Relaxed structures from a DFT study of the gas-phase reaction RuCp2 + SiH(OSiH3)3 → RuHCp + Si(OSiH3)3(cyclo[CHCHCHCHCH]); second reactant: a molecular model of a hydride, surface modeled: silica

They can include metastable forms and fragments. Learned potentials proposed many of the starting structures.

The products' complex (10 C, 20 H, 3 O, 1 Ru and 4 Si atoms, singlet), relaxed in ωB97X-D3(BJ):
38
pbc="F F F"
Ru 1.099 1.056 -0.663
C 2.875 1.277 -1.973
H 3.891 1.415 -1.606
C 2.246 0.023 -2.234
H 2.693 -0.963 -2.121
C 0.923 0.303 -2.709
H 0.185 -0.442 -3.001
C 0.732 1.718 -2.741
H -0.166 2.238 -3.071
C 1.944 2.319 -2.282
H 2.128 3.389 -2.189
C -0.245 1.852 0.843
H -1.195 2.344 0.631
C 1.002 2.549 0.835
H 1.172 3.593 0.571
C 2.012 1.583 1.173
H 3.086 1.761 1.213
C 1.334 0.341 1.373
H 1.859 -0.572 1.66
C -0.111 0.647 1.78
H -0.188 0.942 2.848
Si -2.8 0.014 -1.164
H -2.055 -0.92 -2.046
H -2.457 1.411 -1.527
H -4.256 -0.189 -1.382
O -2.493 -0.287 0.413
Si -1.316 -0.731 1.449
H -0.025 -0.047 -0.549
O -2.048 -1.114 2.858
Si -2.742 -2.492 3.416
H -3.621 -2.137 4.557
H -3.552 -3.145 2.354
H -1.701 -3.445 3.881
O -0.613 -2.111 0.932
Si 0.375 -2.849 -0.139
H 0.181 -4.313 0.027
H 1.8 -2.531 0.124
H 0.044 -2.488 -1.54

The reactants' complex (10 C, 20 H, 3 O, 1 Ru and 4 Si atoms, singlet), relaxed in ωB97X-D3(BJ):
38
pbc="F F F"
Ru 1.059 0.897 -0.376
C 0.515 1.349 -2.454
H 0.248 0.563 -3.157
C -0.4 2.031 -1.583
H -1.48 1.899 -1.554
C 0.349 2.961 -0.803
H -0.06 3.629 -0.045
C 1.719 2.848 -1.182
H 2.547 3.425 -0.77
C 1.823 1.851 -2.209
H 2.735 1.533 -2.711
C 1.016 0.589 1.906
H 0.267 1.119 2.496
C 2.182 1.213 1.36
H 2.462 2.262 1.441
C 2.894 0.154 0.716
H 3.862 0.277 0.225
C 2.474 -1.107 1.386
H 2.959 -2.074 1.247
C 1.37 -0.844 2.119
H 0.773 -1.547 2.698
Si -3.042 -0.938 -2.007
H -3.794 -1.754 -1.019
H -3.107 -1.592 -3.338
H -3.677 0.405 -2.104
O -1.463 -0.791 -1.592
Si -0.805 -0.48 -0.102
H 0.974 -0.694 -0.671
O -2.004 0.32 0.715
Si -2.812 -0.101 2.08
H -1.867 -0.379 3.194
H -3.671 1.051 2.459
H -3.669 -1.293 1.864
O -0.796 -1.944 0.654
Si -0.059 -3.373 0.348
H 0.511 -3.917 1.606
H 1.024 -3.213 -0.657
H -1.061 -4.336 -0.18
